Relaxed structures from a DFT study of interstitial C at the C core of the basal 30° Shockley partial in SiC (P63mc)

They can include metastable forms and reference structures, such as a clean host or a free molecule. Learned potentials proposed many of the starting structures, and made any amorphous part.

The defect in the dipole's cell (C449Si448, charge +2), relaxed in r2SCAN:
897
Lattice="19.1785 -20.1684 -0.681 18.2296 20.1684 0.7312 0 0 12.3107" pbc="T T T"
C 15.358 -0.327 0.047
C 19.048 -2.833 0.143
Si 20.818 -2.199 0.123
C 10.137 -0.365 0.085
Si 11.83 0.311 0.074
C 17.272 -17.957 0.198
Si 20.833 -17.331 0.207
C 20.895 -5.353 0.236
Si 19.105 -4.729 0.218
C 13.715 -2.846 0.232
C 24.431 -2.8 0.181
Si 15.478 -2.216 0.164
Si 26.208 -2.136 0.195
C 15.555 -15.433 0.287
C 20.891 -15.443 0.258
Si 19.114 -14.808 0.265
C 19.144 -12.913 0.292
C 24.502 -12.923 0.327
Si 15.586 -12.287 0.321
Si 20.927 -12.288 0.296
C 15.592 -10.4 0.318
C 20.934 -10.398 0.304
Si 17.37 -9.771 0.298
Si 22.715 -9.762 0.327
C 12.031 -7.884 0.341
C 17.359 -7.876 0.277
C 22.706 -7.862 0.318
Si 15.58 -7.257 0.288
Si 20.919 -7.244 0.281
C 15.553 -5.368 0.253
Si 13.776 -4.745 0.288
Si 24.473 -4.696 0.276
Si 10.199 -2.244 0.35
C 13.808 -12.902 0.36
C 10.258 -10.388 0.418
C 26.289 -10.401 0.394
Si 12.038 -9.773 0.366
Si 10.255 -7.28 0.399
Si 26.284 -7.209 0.397
C 10.248 -5.392 0.396
C 26.279 -5.299 0.36
Si 28.072 -9.762 0.462
C 28.067 -7.853 0.484
Si 8.476 -4.786 0.493
Si 29.893 -4.696 0.547
C 8.472 -2.903 0.546
C 31.672 -5.348 0.601
C 29.939 -2.8 0.606
C 3.216 -2.847 0.67
Si 4.986 -2.223 0.658
Si 31.751 -2.19 0.693
C 5.075 -0.328 0.762
C 31.88 -0.296 0.84
Si 3.319 0.313 0.789
Si 35.418 0.322 0.843
Si 8.598 0.295 0.884
Si 30.141 0.345 0.912
C 3.429 2.201 0.891
C 30.204 2.243 1.026
Si 7.038 2.819 0.991
Si 33.739 2.846 0.964
C 7.087 4.701 1.026
Si 5.3 5.349 0.984
C 8.832 2.164 1.086
Si 28.481 2.971 1.141
Si 32.019 5.375 1.068
Si 7.111 7.869 1.056
C 28.492 4.828 1.16
Si 10.715 5.334 1.169
Si 26.712 5.419 1.237
C 10.697 7.232 1.15
C 26.711 7.298 1.227
Si 12.48 7.868 1.221
Si 28.49 7.903 1.167
C 12.468 9.762 1.225
Si 24.925 10.393 1.221
C 24.926 12.279 1.214
C 24.999 2.253 1.312
C 12.507 4.702 1.279
C 23.184 4.753 1.318
Si 16.084 5.354 1.33
Si 21.407 5.371 1.339
C 16.054 7.249 1.288
C 21.385 7.264 1.308
Si 17.831 7.877 1.306
Si 23.155 7.893 1.281
C 17.818 9.766 1.294
C 23.15 9.775 1.262
Si 14.251 10.396 1.267
Si 19.596 10.397 1.292
C 14.253 12.294 1.286
C 19.601 12.291 1.299
Si 12.472 12.927 1.253
Si 17.824 12.914 1.31
Si 23.154 12.901 1.265
C 17.85 14.804 1.342
C 23.169 14.789 1.296
Si 16.076 15.439 1.342
Si 21.402 15.426 1.338
Si 25.073 0.352 1.433
C 14.351 2.198 1.425
C 19.706 2.215 1.422
Si 12.548 2.812 1.375
Si 17.923 2.838 1.421
Si 23.225 2.864 1.367
C 17.867 4.726 1.356
C 16.13 17.334 1.405
Si 17.916 17.963 1.423
C 23.341 -0.297 1.52
Si 19.804 0.32 1.521
C 18.002 19.858 1.503
C 18.048 -0.321 1.551
Si 14.464 0.306 1.584
C 19.933 -17.959 1.731
Si 18.165 -17.327 1.746
C 16.384 -2.843 1.703
C 21.728 -2.823 1.685
Si 18.147 -2.209 1.666
Si 23.501 -2.181 1.684
C 12.685 -0.342 1.663
C 18.218 -15.439 1.798
Si 16.447 -14.804 1.825
Si 21.789 -14.81 1.809
C 21.82 -12.915 1.835
Si 18.253 -12.289 1.835
C 18.261 -10.401 1.837
Si 20.04 -9.767 1.838
C 14.693 -7.878 1.836
C 20.03 -7.871 1.821
Si 18.248 -7.253 1.809
C 12.892 -5.373 1.844
C 18.222 -5.363 1.768
C 23.58 -5.335 1.817
Si 16.441 -4.738 1.773
Si 21.782 -4.718 1.769
C 27.206 -2.72 1.816
Si 12.83 -2.225 1.777
C 16.473 -12.911 1.852
Si 12.926 -12.276 1.908
Si 23.605 -12.289 1.861
C 12.928 -10.395 1.897
C 23.611 -10.395 1.876
Si 14.704 -9.771 1.86
Si 25.394 -9.756 1.923
C 9.362 -7.893 1.943
C 25.388 -7.847 1.925
Si 12.915 -7.265 1.868
Si 23.597 -7.229 1.862
Si 11.117 -4.752 1.919
Si 27.19 -4.653 1.905
C 11.064 -2.822 1.915
Si 9.365 -9.776 1.963
Si 7.586 -7.284 2.011
Si 28.965 -7.22 2.04
C 7.591 -5.403 2.034
C 28.974 -5.316 2.055
Si 5.827 -4.76 2.103
Si 7.63 -2.273 2.135
Si 29.05 -2.158 2.146
Si 32.578 -4.72 2.164
C 5.857 -2.863 2.171
C 32.631 -2.824 2.231
Si 2.337 -2.211 2.221
Si 34.427 -2.2 2.271
C 7.726 -0.377 2.323
C 2.417 -0.315 2.304
Si 0.661 0.32 2.325
Si 5.964 0.298 2.325
Si 27.635 0.55 2.346
C 34.521 -0.305 2.371
Si 32.761 0.331 2.406
C 29.274 -0.292 2.456
C 6.111 2.181 2.483
C 32.847 2.22 2.499
Si 4.33 2.83 2.454
C 4.393 4.717 2.505
Si 31.093 2.862 2.567
C 31.128 4.751 2.613
Si 8.004 5.325 2.588
C 8.011 7.229 2.603
C 27.621 2.369 2.703
Si 9.792 2.759 2.682
C 9.799 4.664 2.666
Si 29.372 5.418 2.691
C 29.379 7.297 2.698
Si 9.795 7.865 2.675
C 9.788 9.763 2.693
Si 25.853 2.917 2.822
C 25.829 4.791 2.794
Si 13.409 5.345 2.814
Si 24.056 5.395 2.841
C 13.38 7.241 2.774
C 24.045 7.281 2.817
Si 15.16 7.873 2.817
Si 20.495 7.882 2.845
Si 25.819 7.9 2.772
C 15.146 9.763 2.812
C 20.485 9.769 2.828
C 25.817 9.777 2.751
Si 11.571 10.401 2.755
Si 16.927 10.396 2.831
Si 22.26 10.397 2.805
C 11.57 12.305 2.778
C 16.931 12.292 2.844
C 22.264 12.288 2.806
Si 15.151 12.918 2.834
Si 20.49 12.91 2.837
C 11.614 2.146 2.904
C 22.357 2.229 2.925
Si 15.255 2.833 2.948
Si 20.581 2.847 2.946
C 15.198 4.719 2.872
C 20.529 4.735 2.89
Si 18.75 5.362 2.888
C 18.722 7.255 2.851
C 15.176 14.809 2.866
C 20.512 14.799 2.87
Si 18.742 15.434 2.89
C 26.053 -0.247 2.987
Si 22.446 0.335 3.038
C 17.045 2.208 2.971
C 18.791 17.329 2.95
C 15.415 -0.332 3.106
C 20.697 -0.311 3.08
Si 17.161 0.313 3.073
C 19.047 -2.834 3.221
Si 15.499 -2.221 3.233
Si 20.815 -2.199 3.202
C 17.272 -17.956 3.276
Si 20.829 -17.329 3.285
C 20.889 -15.441 3.337
Si 19.112 -14.807 3.343
C 15.564 -5.376 3.328
C 20.895 -5.354 3.314
Si 19.106 -4.729 3.295
C 13.746 -2.867 3.296
C 24.447 -2.787 3.257
Si 26.235 -2.117 3.279
Si 11.806 0.262 3.254
C 15.556 -15.433 3.364
C 13.809 -12.903 3.437
C 19.143 -12.913 3.37
C 24.502 -12.923 3.403
Si 15.587 -12.289 3.398
Si 20.926 -12.288 3.374
C 15.594 -10.403 3.393
C 20.933 -10.399 3.382
Si 12.039 -9.778 3.441
Si 17.371 -9.773 3.375
Si 22.714 -9.762 3.407
C 12.034 -7.893 3.418
C 17.363 -7.879 3.353
C 22.705 -7.863 3.397
Si 15.586 -7.263 3.364
Si 20.919 -7.244 3.359
C 26.281 -5.299 3.436
Si 13.79 -4.761 3.359
Si 24.478 -4.689 3.354
C 10.257 -10.389 3.494
C 26.289 -10.402 3.473
Si 28.071 -9.762 3.54
Si 10.255 -7.295 3.467
Si 26.285 -7.209 3.474
C 10.247 -5.418 3.466
C 28.067 -7.853 3.561
Si 8.475 -4.806 3.569
Si 29.892 -4.697 3.63
C 8.473 -2.927 3.637
Si 10.23 -2.325 3.557
C 31.671 -5.348 3.68
C 3.209 -2.849 3.744
C 29.935 -2.802 3.696
Si 4.976 -2.228 3.726
Si 31.746 -2.185 3.778
C 5.05 -0.331 3.828
C 31.86 -0.292 3.936
Si 3.303 0.314 3.855
Si 8.588 0.267 3.862
Si 35.419 0.322 3.922
Si 30.101 0.353 4.007
C 3.423 2.202 3.97
Si 33.74 2.847 4.042
C 10.222 -0.513 4.113
C 8.816 2.137 4.139
C 30.206 2.241 4.11
Si 7.031 2.812 4.056
C 7.085 4.696 4.1
Si 5.298 5.348 4.059
Si 32.02 5.374 4.145
Si 7.112 7.867 4.134
Si 28.475 2.927 4.227
C 28.488 4.804 4.242
Si 10.712 5.315 4.226
C 10.695 7.22 4.222
Si 28.489 7.904 4.244
C 12.511 4.696 4.342
Si 26.714 5.413 4.315
C 26.711 7.294 4.304
Si 12.479 7.864 4.297
C 12.466 9.759 4.303
C 23.149 9.773 4.338
Si 14.251 10.395 4.345
Si 24.925 10.391 4.296
C 24.925 12.276 4.287
Si 12.471 12.927 4.332
Si 23.153 12.898 4.339
C 24.998 2.262 4.387
Si 12.556 2.808 4.424
Si 23.226 2.865 4.443
C 17.869 4.727 4.436
C 23.183 4.753 4.396
Si 16.085 5.355 4.408
Si 21.407 5.371 4.417
C 16.055 7.249 4.367
C 21.384 7.264 4.385
Si 17.831 7.877 4.384
Si 23.154 7.892 4.358
C 17.818 9.766 4.372
Si 19.596 10.396 4.369
C 14.253 12.294 4.364
C 19.601 12.29 4.376
Si 17.824 12.914 4.388
C 17.849 14.804 4.42
C 23.167 14.786 4.369
Si 16.076 15.438 4.42
Si 21.399 15.424 4.412
Si 25.112 0.37 4.494
C 14.367 2.195 4.489
C 19.709 2.215 4.501
Si 17.926 2.838 4.499
C 16.13 17.334 4.482
Si 17.914 17.963 4.5
C 18.051 -0.32 4.637
C 23.361 -0.289 4.581
Si 14.556 0.301 4.632
Si 19.805 0.32 4.603
C 18.002 19.859 4.583
Si 18.151 -2.209 4.747
C 12.862 -0.368 4.697
C 19.936 -17.961 4.812
Si 18.166 -17.328 4.825
C 18.224 -5.365 4.846
Si 21.784 -4.716 4.846
C 16.389 -2.845 4.784
C 21.731 -2.82 4.761
Si 12.887 -2.266 4.84
Si 23.505 -2.173 4.756
C 18.219 -15.44 4.877
Si 16.447 -14.805 4.904
Si 21.79 -14.81 4.886
C 16.473 -12.912 4.931
C 21.821 -12.916 4.913
Si 18.253 -12.29 4.913
Si 23.608 -12.293 4.939
C 18.261 -10.402 4.915
Si 14.71 -9.781 4.937
Si 20.04 -9.769 4.917
C 14.708 -7.895 4.913
C 20.031 -7.873 4.9
Si 12.935 -7.295 4.944
Si 18.249 -7.254 4.887
Si 23.598 -7.23 4.939
C 12.932 -5.424 4.919
C 23.581 -5.335 4.892
Si 16.443 -4.741 4.851
C 27.197 -2.73 4.897
Si 12.926 -12.277 4.985
C 12.931 -10.397 4.975
C 23.612 -10.399 4.954
Si 9.366 -9.78 5.041
Si 25.394 -9.758 5.001
C 9.363 -7.898 5.022
C 25.388 -7.848 5.003
Si 11.163 -4.852 4.984
Si 27.187 -4.656 4.984
C 11.174 -3.016 4.973
Si 7.584 -7.297 5.086
Si 28.964 -7.222 5.118
C 7.583 -5.421 5.106
C 28.972 -5.32 5.134
Si 5.82 -4.773 5.175
Si 32.58 -4.722 5.241
C 5.837 -2.877 5.243
Si 7.593 -2.278 5.18
Si 29.021 -2.146 5.225
C 32.635 -2.827 5.307
Si 2.336 -2.213 5.298
Si 34.43 -2.2 5.348
C 7.6 -0.375 5.3
C 2.426 -0.317 5.388
C 34.528 -0.306 5.447
Si 0.663 0.318 5.406
Si 5.911 0.306 5.385
C 29.162 -0.261 5.517
Si 32.772 0.332 5.475
Si 4.329 2.834 5.53
C 6.105 2.182 5.557
C 32.85 2.222 5.576
Si 31.097 2.864 5.641
C 4.393 4.717 5.582
Si 9.826 2.766 5.721
C 9.805 4.658 5.734
C 31.129 4.753 5.69
Si 8.006 5.315 5.66
C 8.011 7.22 5.679
C 10.277 -0.524 5.828
C 27.592 2.373 5.777
Si 29.373 5.42 5.761
C 29.379 7.298 5.772
Si 9.796 7.854 5.75
Si 25.819 7.899 5.849
C 9.788 9.756 5.77
C 25.816 9.776 5.828
Si 11.571 10.397 5.832
Si 25.838 2.928 5.897
C 25.823 4.798 5.874
Si 13.405 5.337 5.888
Si 24.053 5.398 5.919
C 13.377 7.234 5.85
C 18.722 7.255 5.929
C 24.043 7.283 5.895
Si 15.159 7.871 5.895
Si 20.495 7.882 5.923
C 15.144 9.761 5.889
C 20.485 9.768 5.906
Si 16.926 10.395 5.909
Si 22.26 10.395 5.882
C 11.569 12.302 5.856
C 16.931 12.291 5.922
C 22.264 12.286 5.882
Si 15.151 12.916 5.912
Si 20.49 12.909 5.915
C 15.177 14.808 5.944
C 20.512 14.798 5.947
C 25.946 -0.284 6.043
C 11.654 2.157 5.955
C 17.044 2.207 6.049
C 22.361 2.229 6.004
Si 15.253 2.83 6.021
Si 20.583 2.847 6.026
C 15.196 4.717 5.95
C 20.53 4.735 5.968
Si 18.751 5.361 5.967
Si 18.741 15.433 5.967
C 18.79 17.329 6.029
Si 11.909 0.272 6.138
Si 22.459 0.335 6.109
Si 27.589 0.555 6.14
C 15.418 -0.332 6.204
C 20.706 -0.311 6.159
Si 17.165 0.313 6.165
C 19.05 -2.833 6.301
C 24.43 -2.8 6.336
Si 15.508 -2.223 6.318
Si 20.819 -2.199 6.28
C 17.272 -17.957 6.355
Si 20.835 -17.332 6.366
C 15.555 -15.434 6.443
C 20.894 -15.445 6.416
Si 19.115 -14.809 6.422
C 19.145 -12.915 6.448
C 17.365 -7.881 6.433
Si 15.588 -7.266 6.442
Si 20.919 -7.245 6.437
C 15.569 -5.379 6.409
C 20.896 -5.354 6.392
Si 13.795 -4.769 6.437
Si 19.107 -4.729 6.374
Si 24.472 -4.696 6.432
C 13.756 -2.873 6.387
Si 10.263 -2.349 6.436
Si 26.207 -2.136 6.351
C 13.808 -12.903 6.516
C 24.508 -12.935 6.481
Si 15.587 -12.29 6.478
Si 20.928 -12.291 6.453
C 15.595 -10.405 6.475
C 20.934 -10.401 6.461
Si 12.04 -9.782 6.521
Si 17.372 -9.774 6.454
Si 22.715 -9.764 6.485
C 12.037 -7.898 6.496
C 22.706 -7.863 6.475
C 10.254 -5.436 6.543
C 26.279 -5.299 6.516
C 10.258 -10.391 6.574
C 26.29 -10.407 6.55
Si 28.071 -9.765 6.617
C 28.066 -7.855 6.639
Si 10.257 -7.309 6.551
Si 26.284 -7.21 6.552
Si 8.485 -4.833 6.619
Si 8.753 0.31 6.563
Si 29.893 -4.697 6.703
C 8.495 -2.947 6.653
C 31.672 -5.349 6.757
C 3.207 -2.851 6.822
C 29.939 -2.8 6.761
Si 4.971 -2.236 6.795
Si 31.751 -2.19 6.849
C 5.07 -0.338 6.922
Si 3.308 0.31 6.945
C 31.88 -0.296 6.996
Si 35.416 0.322 7.001
Si 30.141 0.345 7.067
C 3.437 2.196 7.052
Si 7.061 2.781 7.118
Si 33.739 2.846 7.121
Si 5.31 5.334 7.135
C 8.868 2.091 7.184
C 30.203 2.243 7.181
C 7.102 4.67 7.176
Si 32.019 5.374 7.224
Si 7.115 7.86 7.212
Si 28.481 2.971 7.296
C 28.492 4.828 7.316
Si 10.707 5.298 7.308
C 10.692 7.207 7.301
Si 28.489 7.901 7.322
C 12.507 4.69 7.423
Si 26.712 5.418 7.393
C 16.054 7.248 7.444
C 26.71 7.297 7.382
Si 12.476 7.858 7.374
Si 23.155 7.892 7.436
C 12.465 9.755 7.38
C 17.818 9.765 7.449
C 23.149 9.774 7.417
Si 14.249 10.393 7.422
Si 19.596 10.396 7.447
Si 24.925 10.389 7.375
C 14.252 12.292 7.442
C 24.926 12.275 7.368
Si 12.471 12.926 7.409
Si 23.151 12.891 7.417
C 23.163 14.779 7.445
C 24.999 2.252 7.468
Si 12.556 2.805 7.494
Si 23.225 2.864 7.524
C 17.867 4.726 7.514
C 23.183 4.752 7.474
Si 16.083 5.354 7.486
Si 21.407 5.371 7.496
C 21.385 7.263 7.463
Si 17.831 7.877 7.462
C 19.601 12.29 7.454
Si 17.824 12.913 7.465
C 17.849 14.804 7.498
Si 16.076 15.438 7.498
Si 21.396 15.421 7.49
Si 25.073 0.352 7.589
C 14.357 2.191 7.566
C 19.707 2.216 7.579
Si 17.924 2.839 7.578
C 16.129 17.334 7.561
Si 17.914 17.962 7.579
C 12.732 -0.364 7.744
C 18.054 -0.32 7.721
C 23.341 -0.297 7.677
Si 14.502 0.301 7.705
Si 19.808 0.321 7.684
C 18 19.858 7.663
C 21.728 -2.823 7.843
Si 18.152 -2.209 7.828
Si 23.501 -2.181 7.84
C 19.937 -17.962 7.889
Si 18.167 -17.329 7.902
C 18.224 -5.364 7.925
Si 16.444 -4.74 7.932
Si 21.782 -4.718 7.925
C 16.39 -2.844 7.868
Si 12.859 -2.254 7.907
C 18.22 -15.441 7.954
Si 16.448 -14.805 7.981
Si 21.799 -14.82 7.964
C 16.474 -12.912 8.009
C 21.827 -12.923 7.99
Si 18.254 -12.291 7.991
Si 23.612 -12.299 8.017
C 18.261 -10.402 7.994
C 23.613 -10.402 8.031
Si 14.707 -9.776 8.015
Si 20.04 -9.769 7.995
C 14.7 -7.885 7.991
C 20.031 -7.873 7.978
Si 12.924 -7.28 8.022
Si 18.249 -7.254 7.965
Si 23.598 -7.23 8.018
C 12.909 -5.393 7.997
C 23.581 -5.335 7.973
Si 11.137 -4.806 8.05
C 11.101 -2.894 8.02
C 27.206 -2.721 7.971
Si 12.926 -12.277 8.065
C 12.929 -10.397 8.055
Si 9.366 -9.78 8.122
Si 25.395 -9.76 8.078
C 9.363 -7.897 8.104
C 25.388 -7.849 8.08
Si 27.19 -4.653 8.061
Si 7.586 -7.295 8.166
Si 28.965 -7.221 8.195
C 7.591 -5.406 8.184
C 28.974 -5.317 8.21
Si 7.614 -2.47 8.21
C 7.757 -0.492 8.216
Si 5.812 -4.795 8.251
Si 32.578 -4.721 8.319
C 5.835 -2.887 8.31
Si 29.05 -2.158 8.301
C 32.631 -2.824 8.387
Si 2.337 -2.215 8.378
Si 34.427 -2.2 8.427
C 2.422 -0.319 8.464
C 34.52 -0.306 8.528
Si 0.661 0.317 8.483
Si 5.946 0.295 8.458
Si 27.635 0.55 8.501
C 29.274 -0.292 8.611
Si 32.76 0.33 8.562
C 6.18 2.142 8.642
Si 4.354 2.814 8.612
C 8.958 -0.361 8.69
C 32.846 2.22 8.654
Si 31.093 2.862 8.722
C 4.413 4.698 8.661
Si 8.012 5.299 8.742
Si 9.829 2.708 8.848
C 9.8 4.622 8.819
C 31.127 4.751 8.769
Si 29.372 5.418 8.847
C 8.014 7.21 8.758
Si 9.795 7.853 8.826
C 9.788 9.755 8.846
C 27.621 2.369 8.859
C 13.377 7.234 8.927
C 29.378 7.297 8.854
Si 25.819 7.899 8.928
C 25.816 9.777 8.907
Si 11.57 10.396 8.909
C 11.569 12.301 8.933
C 11.649 2.145 9.039
Si 25.853 2.917 8.978
C 15.192 4.715 9.027
C 20.528 4.736 9.046
C 25.829 4.791 8.95
Si 13.403 5.338 8.966
Si 18.749 5.361 9.045
Si 24.056 5.395 8.997
C 18.722 7.255 9.007
C 24.044 7.281 8.973
Si 15.158 7.87 8.972
Si 20.495 7.882 9
C 15.144 9.761 8.967
C 20.485 9.769 8.984
Si 16.926 10.395 8.986
Si 22.26 10.395 8.961
C 16.93 12.291 9
C 22.265 12.286 8.962
Si 15.15 12.916 8.99
Si 20.49 12.908 8.993
C 15.176 14.808 9.022
C 20.513 14.798 9.026
Si 18.742 15.432 9.046
C 26.053 -0.247 9.143
C 17.037 2.206 9.127
C 22.357 2.23 9.082
Si 15.246 2.829 9.101
Si 20.579 2.847 9.104
C 18.792 17.328 9.107
C 20.697 -0.312 9.241
Si 11.878 0.287 9.24
Si 17.145 0.312 9.237
Si 22.447 0.335 9.197
C 15.382 -0.33 9.271
C 17.272 -17.957 9.431
Si 20.838 -17.335 9.44
C 19.047 -2.833 9.382
C 24.447 -2.787 9.413
Si 15.49 -2.22 9.393
Si 20.815 -2.199 9.36
Si 26.236 -2.117 9.434
C 10.098 -0.48 9.369
C 15.556 -15.434 9.519
C 20.896 -15.448 9.492
Si 19.116 -14.81 9.498
C 19.146 -12.915 9.526
Si 20.929 -12.292 9.529
C 20.934 -10.401 9.537
Si 17.37 -9.772 9.532
C 17.361 -7.878 9.51
Si 15.583 -7.261 9.52
Si 20.919 -7.245 9.515
C 15.558 -5.371 9.486
C 20.895 -5.354 9.471
Si 13.783 -4.755 9.517
Si 19.105 -4.729 9.453
Si 24.479 -4.689 9.509
C 13.729 -2.856 9.459
C 13.809 -12.902 9.594
C 24.511 -12.938 9.559
Si 15.587 -12.288 9.555
C 15.593 -10.401 9.552
C 26.29 -10.405 9.626
Si 12.038 -9.776 9.599
Si 22.715 -9.764 9.561
C 12.033 -7.887 9.574
C 22.705 -7.864 9.552
Si 10.256 -7.29 9.628
Si 26.285 -7.21 9.628
C 10.248 -5.4 9.622
C 26.282 -5.299 9.591
Si 10.225 -2.441 9.593
C 10.258 -10.387 9.653
Si 28.072 -9.764 9.693
C 28.067 -7.855 9.716
Si 8.466 -4.822 9.732
C 31.671 -5.349 9.834
Si 29.892 -4.698 9.785
C 8.455 -2.924 9.773
C 3.216 -2.85 9.898
C 29.935 -2.802 9.851
Si 4.986 -2.239 9.888
Si 31.746 -2.186 9.933
C 5.098 -0.343 9.973
Si 3.32 0.308 10.008
C 31.86 -0.292 10.092
Si 35.419 0.322 10.077
C 3.442 2.193 10.124
Si 30.101 0.353 10.162
Si 7.1 2.755 10.248
Si 33.739 2.847 10.197
Si 5.318 5.327 10.219
C 30.206 2.241 10.265
C 7.115 4.658 10.261
Si 32.02 5.375 10.301
Si 7.115 7.862 10.288
C 8.952 2.127 10.409
Si 28.475 2.927 10.383
C 28.488 4.804 10.397
Si 10.709 5.31 10.387
C 10.693 7.216 10.374
Si 28.489 7.905 10.401
C 24.928 12.28 10.447
C 24.999 2.262 10.542
C 12.505 4.695 10.498
Si 26.714 5.414 10.471
C 16.053 7.247 10.522
C 21.385 7.264 10.541
C 26.711 7.295 10.46
Si 12.477 7.86 10.451
Si 17.83 7.876 10.539
Si 23.155 7.893 10.514
C 12.465 9.756 10.457
C 17.818 9.765 10.527
C 23.15 9.775 10.495
Si 14.25 10.393 10.5
Si 19.596 10.396 10.525
Si 24.926 10.393 10.454
C 14.252 12.293 10.519
C 19.601 12.29 10.532
Si 12.471 12.926 10.486
Si 17.824 12.913 10.543
Si 23.153 12.895 10.498
C 23.168 14.784 10.53
Si 25.113 0.37 10.65
C 14.35 2.195 10.647
Si 12.552 2.814 10.596
Si 23.226 2.865 10.598
C 17.865 4.725 10.591
C 23.183 4.754 10.551
Si 16.081 5.352 10.564
Si 21.407 5.372 10.572
C 17.85 14.804 10.576
Si 16.077 15.438 10.575
Si 21.399 15.422 10.569
C 16.131 17.333 10.638
C 23.362 -0.289 10.737
C 19.703 2.215 10.657
Si 17.919 2.837 10.656
Si 17.916 17.962 10.657
C 18.003 19.857 10.739
C 12.707 -0.341 10.835
C 18.035 -0.32 10.796
Si 14.477 0.304 10.787
Si 19.796 0.32 10.761
C 16.375 -2.839 10.944
C 21.733 -2.82 10.917
Si 18.142 -2.209 10.905
Si 23.506 -2.174 10.912
Si 9.16 0.308 10.859
C 19.938 -17.962 10.964
Si 18.167 -17.329 10.979
C 18.22 -15.44 11.031
Si 21.793 -14.812 11.041
Si 18.246 -7.252 11.043
C 18.219 -5.362 11.003
C 23.582 -5.335 11.047
Si 16.436 -4.736 11.01
Si 21.784 -4.716 11.001
Si 12.844 -2.233 10.993
Si 16.448 -14.805 11.059
C 16.473 -12.911 11.086
C 21.823 -12.917 11.068
Si 12.926 -12.274 11.142
Si 18.254 -12.289 11.068
Si 23.609 -12.295 11.093
C 12.929 -10.393 11.132
C 18.26 -10.401 11.071
C 23.613 -10.399 11.107
Si 14.706 -9.772 11.093
Si 20.039 -9.768 11.072
C 14.697 -7.881 11.068
C 20.028 -7.872 11.055
Si 12.922 -7.273 11.102
Si 23.598 -7.23 11.093
C 12.905 -5.387 11.077
Si 27.187 -4.656 11.139
C 11.103 -2.9 11.13
C 27.197 -2.731 11.052
Si 9.367 -9.773 11.199
Si 25.395 -9.758 11.154
C 9.365 -7.885 11.181
C 25.388 -7.848 11.157
Si 7.585 -7.287 11.249
Si 11.135 -4.796 11.152
Si 28.964 -7.222 11.273
C 7.588 -5.405 11.275
C 28.972 -5.32 11.289
Si 5.823 -4.765 11.338
Si 32.58 -4.722 11.396
C 5.846 -2.868 11.401
Si 7.599 -2.252 11.376
Si 29.021 -2.146 11.38
C 32.636 -2.827 11.462
Si 2.345 -2.214 11.457
Si 34.43 -2.2 11.503
C 2.439 -0.318 11.537
Si 5.955 0.308 11.549
C 7.644 -0.366 11.571
C 34.527 -0.306 11.602
Si 0.669 0.317 11.558
Si 32.772 0.332 11.63
C 29.162 -0.261 11.672
C 6.121 2.181 11.721
C 32.85 2.222 11.731
Si 4.341 2.831 11.689
C 4.398 4.714 11.738
Si 31.097 2.864 11.796
C 31.129 4.753 11.845
Si 8.009 5.325 11.826
C 8.01 7.227 11.836
C 27.592 2.373 11.932
C 9.812 4.701 11.92
Si 29.373 5.42 11.916
C 29.379 7.299 11.928
Si 9.796 7.859 11.905
C 9.789 9.759 11.924
Si 9.841 2.83 11.967
C 25.823 4.798 12.029
Si 13.401 5.338 12.05
C 13.375 7.236 12.006
Si 15.158 7.871 12.05
Si 25.82 7.901 12.005
C 15.144 9.761 12.044
C 25.818 9.78 11.985
Si 11.571 10.399 11.987
Si 22.261 10.397 12.039
C 11.569 12.303 12.011
C 22.265 12.288 12.041
C 11.652 2.194 12.141
Si 25.838 2.928 12.052
C 15.191 4.715 12.106
C 20.53 4.735 12.123
Si 18.75 5.361 12.121
Si 24.053 5.399 12.074
C 18.722 7.255 12.084
C 24.044 7.284 12.05
Si 20.495 7.882 12.078
C 20.486 9.769 12.062
Si 16.926 10.395 12.064
C 16.931 12.291 12.077
Si 15.151 12.917 12.067
Si 20.491 12.91 12.071
C 15.177 14.808 12.099
C 20.514 14.8 12.104
Si 18.743 15.434 12.124
C 25.947 -0.284 12.199
C 17.033 2.207 12.206
C 22.36 2.23 12.158
Si 15.242 2.828 12.185
Si 20.581 2.847 12.18
C 18.795 17.33 12.184
C 20.705 -0.312 12.31
Si 17.131 0.313 12.317
Si 22.458 0.335 12.263
Si 27.589 0.555 12.295
